Relaxed surfaces of Mg2HgCdSe4 (I-4)

Miller indices refer to the conventional cell with roughly a = 6.0 Å, c = 12.0 Å. A slab's termination, or an adsorbate's site, needn't be the most stable one. Unless it was free, the lattice is the bulk crystal's, which may come from another functional.

A (110) slab (3 Cd, 3 Hg, 6 Mg and 12 Se atoms), relaxed in r2SCAN+rVV10 with the first 8 atoms held:
24
Lattice="7.3873 0 0 -2.4965 6.9527 0 0 0 25.1237" pbc="T T F"
Se 2.463 6.145 11.44
Mg 0 0 11.491
Se -0.061 2.558 11.541
Hg 2.445 3.476 11.491
Se -1.281 6.036 13.548
Cd 3.694 0 13.616
Mg -1.248 3.476 13.616
Se 3.719 2.642 13.683
Se -0.046 2.723 7.028
Se 2.268 6.084 7.132
Hg 6.985 0.275 7.748
Mg 2.174 3.656 7.725
Se 3.725 2.527 9.333
Cd -1.174 3.465 9.282
Mg 1.211 6.914 9.299
Se -1.215 6.105 9.457
Se 0.033 2.62 15.657
Mg 2.454 3.463 15.806
Se 2.438 6.031 15.769
Hg -2.367 6.878 15.874
Mg 3.391 0.206 17.406
Cd 5.788 3.693 17.373
Se 3.527 2.637 17.963
Se -1.287 6.141 18.143

A (100) slab (4 Cd, 4 Hg, 8 Mg and 16 Se atoms), relaxed in r2SCAN+rVV10:
32
Lattice="6.0108 0 0 0 12.0843 0 0 0 26.3776" pbc="T T F"
Se 2.217 11.146 7.307
Se 3.929 0.756 7.363
Hg 4.914 7.405 8.082
Mg 0.068 11.937 8.714
Cd 2.969 9.27 9.059
Mg 3.237 2.459 9.188
Se 4.466 4.486 9.918
Se 1.449 7.467 10.067
Se 1.262 1.457 10.294
Se 4.764 10.569 10.417
Mg 2.999 5.958 11.449
Cd 5.767 3.146 11.75
Mg 0.18 8.895 11.737
Hg 2.959 12.064 11.818
Se 4.482 7.482 13.002
Se 1.592 4.474 13.067
Se 1.413 10.516 13.31
Se 4.534 1.44 13.375
Mg 2.825 2.853 14.641
Hg 0.046 6.022 14.559
Cd 3.249 9.188 14.628
Mg 0.006 12 14.929
Se 4.252 4.527 15.96
Se 1.743 7.499 16.084
Se 1.557 1.425 16.311
Se 4.551 10.528 16.459
Mg 5.779 8.501 17.19
Cd 0.036 3.228 17.318
Mg 2.938 5.895 17.664
Hg 4.102 1.363 18.296
Se 5.087 6.799 19.014
Se 0.788 5.104 19.07

A (102) slab (5 Cd, 5 Hg, 10 Mg and 20 Se atoms), relaxed in r2SCAN+rVV10 with the first 8 atoms held:
40
Lattice="6.0108 0 0 0 17.0455 0 0 0 23.0209" pbc="T T F"
Se 1.491 0.078 11.451
Mg 3.005 2.142 11.503
Se 1.586 4.273 11.487
Mg 3.005 6.403 11.503
Cd 3.005 10.665 11.503
Se 1.419 12.779 11.504
Hg 3.005 14.926 11.503
Se 1.515 8.483 11.57
Se 1.378 4.329 7.036
Se 1.488 8.515 6.973
Se 1.316 17.017 7.102
Se 1.369 12.715 7.162
Mg 2.642 6.399 7.663
Mg 2.635 10.632 7.679
Hg 2.54 2.14 7.775
Cd 2.591 14.889 7.787
Hg 0.168 8.516 9.236
Mg 0.019 0.014 9.302
Cd 0.031 4.291 9.296
Se 4.529 10.668 9.337
Mg 0.017 12.749 9.313
Se 4.463 6.42 9.395
Se 4.637 14.908 9.383
Se 4.553 2.102 9.465
Se 4.551 6.421 13.549
Se 4.458 2.167 13.619
Se 4.613 10.679 13.602
Cd 0.054 0.055 13.713
Mg 6.005 8.53 13.692
Mg 0.025 12.811 13.697
Se 4.56 14.909 13.677
Hg 0.164 4.257 13.777
Hg 2.525 10.674 15.213
Cd 2.616 6.403 15.264
Mg 2.632 14.97 15.291
Mg 2.638 2.155 15.357
Se 1.46 0.035 15.929
Se 1.294 8.517 15.896
Se 1.366 12.89 15.858
Se 1.436 4.246 16.067

A (001) slab (3 Cd, 3 Hg, 6 Mg and 12 Se atoms), relaxed in r2SCAN+rVV10 with the first 14 atoms held:
24
Lattice="6.0108 0 0 0 6.0108 0 0 0 32.5064" pbc="T T F"
Se 4.496 1.586 11.711
Se 1.515 4.425 11.711
Hg 0 0 13.232
Mg 3.005 3.005 13.232
Se 1.586 1.515 14.754
Se 4.425 4.496 14.754
Mg 3.005 0 16.253
Cd 0 3.005 16.253
Se 4.52 1.419 17.753
Se 1.491 4.592 17.753
Mg 0 0 19.274
Hg 3.005 3.005 19.274
Se 1.419 1.491 20.796
Se 4.592 4.52 20.796
Mg 0 0 8.419
Se 1.637 1.722 8.666
Se 4.374 4.289 8.666
Cd 3.005 0 10.193
Mg 0 3.005 10.204
Cd 3.005 0 22.313
Mg 0 3.005 22.316
Se 4.319 1.761 23.865
Se 1.692 4.25 23.865
Hg 0 0 24.037

A (110) slab (5 Cd, 5 Hg, 10 Mg and 20 Se atoms), relaxed in r2SCAN+rVV10 with the first 16 atoms held:
40
Lattice="7.3873 0 0 -2.4965 6.9527 0 0 0 33.6244" pbc="T T F"
Se -1.281 6.036 13.548
Cd 3.694 0 13.616
Mg -1.248 3.476 13.616
Se 3.719 2.642 13.683
Hg 0 0 15.741
Se 0.017 2.669 15.691
Mg 2.445 3.476 15.741
Se 2.385 6.035 15.792
Se 3.661 2.56 17.799
Mg 3.694 0 17.866
Cd -1.248 3.476 17.866
Se -1.223 6.119 17.934
Se 2.463 6.145 19.941
Mg 0 0 19.991
Se -0.061 2.558 20.042
Hg 2.445 3.476 19.991
Se -0.087 2.746 7.012
Se 2.235 6.115 7.117
Hg 6.955 0.297 7.746
Mg 2.13 3.687 7.714
Se 3.673 2.564 9.34
Cd -1.226 3.493 9.256
Mg 1.165 6.951 9.273
Se -1.255 6.131 9.46
Se 2.428 6.168 11.404
Mg 7.365 0.011 11.522
Se -0.091 2.579 11.508
Hg 2.416 3.5 11.535
Cd 3.683 0.019 22.09
Mg 6.109 3.484 22.081
Se -1.304 6.054 22.081
Se 3.674 2.67 22.226
Se -0.015 2.645 24.149
Mg 2.398 3.497 24.337
Se 2.396 6.063 24.272
Hg -2.415 6.909 24.4
Mg 3.349 0.238 25.909
Cd 5.747 3.715 25.872
Se 3.487 2.664 26.482
Se -1.321 6.16 26.656

A (102) slab (8 Cd, 8 Hg, 16 Mg and 32 Se atoms), relaxed in r2SCAN+rVV10 with the first 18 atoms held:
64
Lattice="6.0108 0 0 0 17.0455 0 0 0 29.4129" pbc="T T F"
Se 1.515 8.483 11.57
Cd 0 0.022 13.633
Se 4.425 2.137 13.634
Hg 0 4.284 13.633
Se 4.496 6.481 13.582
Mg 0 8.545 13.633
Se 4.592 10.676 13.617
Mg 0 12.806 13.633
Se 4.52 14.886 13.7
Se 1.586 0.034 15.748
Se 1.491 12.884 15.713
Mg 3.005 2.164 15.764
Se 1.515 4.243 15.831
Cd 3.005 6.425 15.764
Se 1.419 8.54 15.765
Hg 3.005 10.687 15.764
Mg 3.005 14.948 15.764
Se 4.496 2.242 17.843
Se 1.369 4.332 7.012
Se 1.464 8.512 6.986
Se 1.345 12.714 7.148
Se 1.29 17.016 7.084
Mg 2.621 6.399 7.682
Mg 2.605 10.632 7.694
Hg 2.51 2.136 7.774
Cd 2.559 14.888 7.79
Hg 0.146 8.518 9.247
Mg 5.982 0.009 9.269
Cd 0.005 4.285 9.256
Mg 5.985 12.755 9.284
Se 4.445 6.417 9.413
Se 4.502 10.666 9.352
Se 4.59 14.907 9.404
Se 4.518 2.104 9.471
Se 1.446 0.089 11.41
Se 1.551 4.276 11.449
Mg 2.986 2.147 11.528
Mg 2.999 6.39 11.529
Cd 2.996 10.679 11.531
Se 1.381 12.777 11.47
Hg 2.961 14.939 11.548
Hg 5.977 0.012 17.851
Mg 6.006 4.317 17.867
Se 4.564 6.438 17.906
Mg 5.999 8.567 17.87
Cd 5.988 12.812 17.868
Se 4.381 14.924 17.932
Se 4.481 10.636 18.005
Se 1.518 8.589 19.932
Se 1.518 0.029 20.042
Se 1.434 4.328 19.991
Se 1.571 12.836 19.988
Cd 3.038 2.211 20.092
Mg 2.974 10.695 20.125
Mg 2.982 14.974 20.121
Hg 3.132 6.424 20.196
Cd 5.596 8.562 21.65
Hg 5.502 12.852 21.61
Mg 5.611 0.087 21.669
Mg 5.618 4.317 21.726
Se 4.44 2.199 22.308
Se 4.295 10.681 22.314
Se 4.34 15.061 22.268
Se 4.426 6.403 22.468
